Relaxed point defects in Sr2PtTiO6 (I4/m)

Each is one defect in a periodic cell, named by the atoms that it adds and removes. Nearby atoms may have rearranged, and its site needn't be the most stable one. Unless it was free, the lattice is the bulk crystal's, which may come from another functional.

One interstitial O atom (O37Pt6Sr12Ti6, charge -2), loosely relaxed in r2SCAN:
61
Lattice="8.2927 -2.7642 -3.9562 2.7642 8.2927 -3.9562 8.2927 2.7642 3.9562" pbc="T T T"
Pt 11.049 5.501 -7.891
Sr 13.747 5.657 -5.988
O 8.839 3.293 -5.864
O 10.998 5.499 -5.885
Sr 8.265 5.616 -5.948
O 9.938 1.581 -3.961
Pt 8.346 2.801 -3.996
O 6.718 3.977 -4.024
O 12.237 3.987 -3.961
Ti 11.016 5.507 -3.97
O 12.54 6.73 -3.978
O 9.861 7.074 -3.994
O 9.528 -1.172 -3.863
Ti 11.085 0.032 -3.938
O 7.112 1.147 -3.897
Ti 5.551 5.509 -3.933
O 7.054 6.691 -3.915
O 15.331 7.018 -3.878
O 4.348 7.05 -3.876
Pt 8.273 8.287 -3.942
Pt 13.791 8.291 -3.928
O 9.514 4.378 -3.729
Ti 16.402 5.373 -3.687
O 15.492 4.54 -2.439
Sr 2.839 5.518 -2.072
O 5.498 0.01 -2.03
Sr 8.278 0.004 -1.963
O 11.045 -0.005 -1.97
Sr 5.548 2.703 -1.979
Sr 11.09 2.746 -1.977
O 13.737 2.68 -1.962
O 5.429 5.26 -2.035
O 11.018 5.584 -1.979
O 8.392 8.347 -1.969
Sr 10.959 8.316 -1.969
Sr 13.828 -0.128 -1.873
O 2.794 2.72 -1.933
O 8.2 2.662 -1.932
Sr 8.314 5.597 -1.925
Sr 13.589 5.671 -1.936
O 13.771 8.355 -1.934
O 6.73 6.978 -0.719
Ti 13.853 2.788 -0.051
Pt 5.543 5.52 -0.055
O 12.25 7.1 -0.085
O 9.84 9.474 -0.115
O 3.911 1.188 0.007
O 9.453 1.225 -0.009
O 15.001 1.204 -0.009
O 6.713 1.586 0.033
O 12.264 1.568 0.044
Ti 8.266 2.749 -0.038
O 9.852 3.903 -0.002
O 7.131 4.3 -0.008
O 12.634 4.299 -0.03
Pt 11.04 5.516 0.017
O 4.336 3.869 0.111
O 9.457 6.72 0.113
O 8.342 2.745 1.972
Sr 11.054 2.739 1.983
Sr 8.332 5.362 2.05

One interstitial O atom (O37Pt6Sr12Ti6), loosely relaxed in r2SCAN:
61
Lattice="8.2927 -2.7642 -3.9562 2.7642 8.2927 -3.9562 8.2927 2.7642 3.9562" pbc="T T T"
O 10.884 5.308 -6.11
Sr 8.26 5.531 -5.89
O 11.845 6.213 -5.456
O 9.481 -1.203 -4.142
O 15.065 4.312 -4.052
Pt 8.289 2.765 -3.961
Pt 13.792 2.766 -3.971
O 6.714 4.004 -3.959
O 9.511 4.343 -4.026
Ti 5.493 5.526 -3.99
O 9.844 7.029 -3.963
O 4.339 7.08 -4.044
Ti 11.008 -0.04 -3.932
O 7.035 1.183 -3.92
O 9.842 1.51 -3.911
O 12.216 3.996 -3.934
O 15.384 7.028 -3.921
Pt 13.803 8.26 -3.918
Ti 11.096 5.552 -3.795
O 7.06 6.717 -3.8
O 12.557 6.806 -3.324
Sr 5.729 8.197 -2.074
O 10.979 -0.164 -1.995
O 5.457 -0.142 -2.032
Sr 13.767 -0.011 -1.992
Sr 8.242 0.138 -1.999
Sr 11.032 2.747 -1.992
Sr 5.474 2.798 -1.971
O 8.362 2.84 -1.973
O 13.9 2.841 -1.974
O 16.563 5.441 -2.01
O 5.396 5.469 -2.019
Sr 8.285 5.488 -1.985
Sr 11.026 8.319 -1.997
O 8.348 8.397 -1.981
O 2.828 2.878 -1.946
O 10.908 5.374 -1.944
Sr 13.913 5.436 -1.897
Sr 2.75 5.463 -1.942
O 14.001 8.488 -1.948
O 12.288 1.535 -0.218
O 6.76 1.555 -0.177
O 3.965 1.241 -0.068
O 14.969 1.182 -0.05
O 7.062 4.286 -0.067
O 12.286 7.106 -0.122
Pt 5.53 -0.015 -0.027
O 9.488 1.24 -0.009
Ti 13.804 2.719 -0.022
Ti 8.274 2.771 -0.026
O 12.615 4.273 0.032
Pt 11.051 5.526 0.015
O 9.467 6.741 -0.026
Ti 8.295 8.288 0.001
O 9.842 9.428 0.016
O 4.255 3.965 0.114
O 9.813 3.966 0.1
O 8.182 2.731 1.863
Sr 11.07 2.772 1.931
Sr 8.263 5.527 1.924
Pt 8.257 2.733 3.834

One interstitial O atom (O79Pt13Sr26Ti13, charge -1, atomic moments summing to 0.9 μB), loosely relaxed in r2SCAN:
131
Lattice="11.0569 5.5284 0 8.2927 -8.2927 -3.9562 -2.7642 -2.7642 -11.8687" pbc="T T T"
Sr 5.529 -8.293 -13.856
O 8.253 -8.284 -13.878
Sr 8.267 -5.497 -13.857
O 13.82 -2.745 -13.874
Sr 10.834 -8.145 -13.788
O 5.532 -5.53 -13.826
O 11.026 -5.485 -13.823
Sr 13.821 -5.465 -13.847
Sr 11.044 -2.749 -13.849
O 7.093 1.181 -11.972
Pt 8.278 -8.291 -11.869
O 6.685 -7.089 -11.878
O 12.244 -7.06 -11.901
O 3.963 -6.685 -11.875
O 9.5 -6.69 -11.885
Ti 5.518 -5.532 -11.883
Ti 11.069 -5.509 -11.865
O 12.617 -4.351 -11.852
O -1.174 -3.978 -11.855
O 4.346 -3.996 -11.88
O 9.899 -3.972 -11.862
O 15.434 -3.947 -11.879
Pt 2.759 -2.768 -11.924
Pt 8.297 -2.768 -11.864
Pt 13.825 -2.755 -11.871
O 12.219 -1.567 -11.878
O 1.171 -1.536 -11.895
O 9.522 -1.19 -11.9
Ti 11.07 0.002 -11.876
O 1.53 -4.372 -11.789
O 7.083 -4.368 -11.847
O 6.715 -1.557 -11.834
Ti 5.454 -0.061 -11.756
O 4.49 -0.924 -10.45
Sr 5.532 -8.298 -9.891
O 8.289 -8.283 -9.87
O 5.536 -5.56 -9.914
Sr 2.761 -5.518 -9.887
Sr 8.308 -5.545 -9.887
O 11.062 -5.533 -9.921
Sr 13.811 -5.511 -9.86
Sr 5.607 -2.912 -9.864
Sr 0.016 -2.775 -9.9
O 2.717 -2.789 -9.887
O 8.315 -2.788 -9.86
Sr 11.064 -2.761 -9.891
O 13.823 -2.751 -9.866
Sr 8.372 0.002 -9.948
O 11.058 -0.037 -9.916
O 8.27 2.754 -9.86
O 6 0.432 -9.845
Ti 2.802 -2.732 -7.971
Ti 8.294 -8.297 -7.91
O 9.854 -7.128 -7.936
O 7.136 -6.739 -7.908
Pt 5.537 -5.538 -7.905
Pt 11.051 -5.528 -7.919
O 3.945 -4.32 -7.932
O 9.46 -4.322 -7.914
O 14.999 -4.299 -7.926
O 6.764 -3.951 -7.867
O 1.217 -3.931 -7.923
O 12.27 -3.927 -7.911
O 17.799 -3.927 -7.922
Ti 8.306 -2.748 -7.904
Ti 13.833 -2.742 -7.915
O -1.201 -1.598 -7.933
O 4.344 -1.589 -7.893
O 9.871 -1.61 -7.911
O 15.389 -1.602 -7.906
O 1.584 -1.212 -7.902
O 7.154 -1.197 -7.91
O 12.665 -1.199 -7.907
Pt 5.571 0.039 -7.929
Pt 11.065 0.004 -7.916
O 9.467 1.212 -7.92
Ti 8.287 2.764 -7.912
O 6.747 1.634 -7.747
O 8.318 -8.27 -5.963
Sr 13.763 -5.437 -6.004
O 2.758 -2.781 -5.975
O 8.307 -2.75 -5.958
O 13.823 -2.757 -5.961
Sr 2.781 -0.007 -5.956
O 8.331 2.804 -5.97
Sr 11.071 2.77 -5.96
O 5.521 -5.525 -5.906
Sr 8.279 -5.523 -5.942
O 11.023 -5.521 -5.922
Sr 11.055 -2.753 -5.927
Sr 16.602 -2.835 -5.888
Sr 5.516 -2.747 -5.937
O 5.474 -0.037 -5.903
Sr 8.286 0.029 -5.936
O 11.061 0.016 -5.915
Sr 13.827 0.026 -5.941
O 9.5 -6.682 -3.951
Ti 5.526 -5.521 -3.967
Ti 11.027 -5.534 -3.978
O 7.085 -4.356 -3.962
O 12.565 -4.323 -3.98
O 4.358 -3.968 -3.965
O 9.882 -3.959 -3.962
Pt 2.759 -2.762 -3.97
Pt 8.29 -2.756 -3.961
Pt 13.811 -2.755 -3.956
Pt 19.342 -2.767 -3.956
O 1.16 -1.56 -3.963
O 6.69 -1.557 -3.975
O 12.22 -1.538 -3.967
O 17.757 -1.542 -3.961
O 3.941 -1.165 -4.01
O 9.501 -1.162 -3.97
Ti 5.518 -0.012 -3.967
Ti 11.056 0.013 -3.967
O 7.057 1.181 -3.951
O 12.613 1.162 -3.951
O 4.353 1.554 -3.953
O 9.884 1.556 -3.97
Pt 8.296 2.774 -3.953
O 15.379 -3.998 -3.928
O 15.031 -1.165 -3.944
Sr 5.518 -2.767 -1.982
O 2.788 -2.74 -1.956
O 5.402 -0.164 -2.038
Sr 2.754 -0.011 -1.998
Sr 8.306 0.045 -1.977
O 11.043 -0.005 -2.003
O 8.378 2.833 -1.967
Sr 11.019 2.765 -1.965
O 6.754 1.462 -0.619
